Relaxed structures: I41/a CaMoO4(001) on I-42m Ag2ZnSnS4(001)

1 cell of CaMoO4(001) on 1 of Ag2ZnSnS4(001), with [010] along [100]; the film is strained by +4.6% and +4.6% in the plane and −3.5% along its normal. The learned potential PET-MAD placed the film on the substrate, for up to three pairs of terminations. DFT then relaxed up to 6 Å on each side of the interface, with the rest of the substrate held and the rest of the film rigid, and the same atoms of each slab alone.

The interface (8 Ag, 7 Ca, 7 Mo, 28 O, 16 S, 4 Sn and 4 Zn atoms), relaxed in r2SCAN+rVV10:
74
Lattice="5.4507 0 0 0 5.4507 0 0 0 56" pbc="T T F"
Ag 2.716 0.005 6.957
S 1.13 1.625 7.368
S 4.308 3.839 7.364
Sn 5.448 0.004 8.814
Zn 2.724 2.728 8.755
S 4.025 1.396 10.204
S 1.421 4.066 10.203
Ag 2.725 0 11.845
Ag 0 2.725 11.845
S 1.328 1.328 13.484
S 4.122 4.122 13.484
Zn 0 0 14.883
Sn 2.725 2.725 14.883
S 4.122 1.328 16.281
S 1.328 4.122 16.281
Ag 2.725 0 17.921
Ag 0 2.725 17.921
S 1.397 1.397 19.56
S 4.054 4.054 19.56
Sn 0 0 20.959
Zn 2.725 2.725 20.959
S 4.054 1.397 22.357
S 1.397 4.054 22.357
Ag 2.725 0 23.997
Ag 0 2.725 23.997
S 1.283 1.32 25.643
S 4.176 4.137 25.643
Sn 2.731 2.727 26.981
Zn 0.005 0.002 27.152
S 3.815 1.142 28.47
S 1.648 4.315 28.468
Ag 0.006 2.728 28.991
O 0.888 1.173 30.759
O 4.597 4.294 30.762
Mo 0.019 0.009 31.738
Ca 2.749 2.737 31.693
O 4.147 0.916 32.596
O 1.346 4.556 32.595
O 1.294 1.9 33.418
O 4.205 3.576 33.418
Ca 2.747 0.013 34.349
Mo 0.025 2.739 34.363
O 4.692 1.472 35.335
O 0.811 4.006 35.335
O 1.951 1.474 36.131
O 3.551 4.004 36.129
Ca 0.026 0.015 37.102
Mo 2.75 2.741 37.104
O 4.019 1.942 38.073
O 1.485 3.546 38.075
O 1.486 0.819 38.857
O 4.018 4.667 38.859
Mo 2.75 0.015 39.83
Ca 0.028 2.742 39.831
O 3.552 1.278 40.805
O 1.951 4.198 40.803
O 0.826 1.279 41.586
O 4.677 4.199 41.589
Mo 0.025 0.016 42.561
Ca 2.751 2.74 42.56
O 4.21 0.821 43.533
O 1.294 4.667 43.53
O 1.303 1.953 44.337
O 4.197 3.53 44.339
Ca 2.753 0.017 45.325
Mo 0.025 2.74 45.292
O 4.658 1.457 46.234
O 0.843 4.024 46.232
O 1.863 1.418 47.152
O 3.634 4.068 47.155
Ca 0.022 0.016 47.91
Mo 2.746 2.744 48.052
O 3.916 1.88 49.018
O 1.566 3.612 49.008

The slab of I-42m Ag2ZnSnS4(001) alone (8 Ag, 16 S, 4 Sn and 4 Zn atoms), relaxed in r2SCAN+rVV10:
32
Lattice="5.4507 0 0 0 5.4507 0 0 0 35.84" pbc="T T F"
Ag 2.716 0.005 6.954
S 1.13 1.625 7.366
S 4.308 3.839 7.361
Sn 5.448 0.004 8.811
Zn 2.724 2.728 8.752
S 4.025 1.396 10.201
S 1.421 4.066 10.2
Ag 2.725 0 11.842
Ag 0 2.725 11.842
S 1.328 1.328 13.481
S 4.122 4.122 13.481
Zn 0 0 14.88
Sn 2.725 2.725 14.88
S 4.122 1.328 16.279
S 1.328 4.122 16.279
Ag 2.725 0 17.918
Ag 0 2.725 17.918
S 1.397 1.397 19.557
S 4.054 4.054 19.557
Sn 0 0 20.956
Zn 2.725 2.725 20.956
S 4.054 1.397 22.355
S 1.397 4.054 22.355
Ag 2.725 0 23.994
Ag 0 2.725 23.994
S 1.295 1.327 25.635
S 4.143 4.107 25.637
Sn 2.718 2.717 27.024
Zn 5.444 5.441 27.082
S 3.861 1.105 28.47
S 1.589 4.342 28.469
Ag 5.445 2.729 28.886

The strained slab of I41/a CaMoO4(001) alone (7 Ca, 7 Mo and 28 O atoms), relaxed in r2SCAN+rVV10:
42
Lattice="5.4507 0 0 0 5.4507 0 0 0 32" pbc="T T F"
O 0.885 1.161 6.881
O 4.615 4.302 6.891
Mo 0.029 0.009 7.865
Ca 2.766 2.744 7.953
O 4.151 0.92 8.738
O 1.364 4.559 8.738
O 1.306 1.898 9.596
O 4.218 3.586 9.599
Ca 2.76 0.017 10.506
Mo 0.039 2.743 10.538
O 4.704 1.475 11.503
O 0.828 4.011 11.504
O 1.965 1.477 12.303
O 3.565 4.008 12.3
Ca 0.039 0.018 13.274
Mo 2.764 2.745 13.275
O 4.033 1.945 14.245
O 1.499 3.55 14.247
O 1.5 0.823 15.029
O 4.031 4.671 15.03
Mo 2.764 0.018 16.002
Ca 0.042 2.746 16.003
O 3.566 1.282 16.977
O 1.964 4.202 16.975
O 0.84 1.283 17.758
O 4.69 4.203 17.76
Mo 0.039 0.019 18.733
Ca 2.765 2.743 18.732
O 4.224 0.825 19.704
O 1.308 4.671 19.702
O 1.317 1.957 20.509
O 4.211 3.534 20.511
Ca 2.767 0.021 21.497
Mo 0.038 2.743 21.464
O 4.672 1.46 22.405
O 0.857 4.028 22.404
O 1.877 1.422 23.324
O 3.647 4.072 23.327
Ca 0.036 0.019 24.082
Mo 2.759 2.747 24.224
O 3.93 1.884 25.189
O 1.58 3.616 25.18
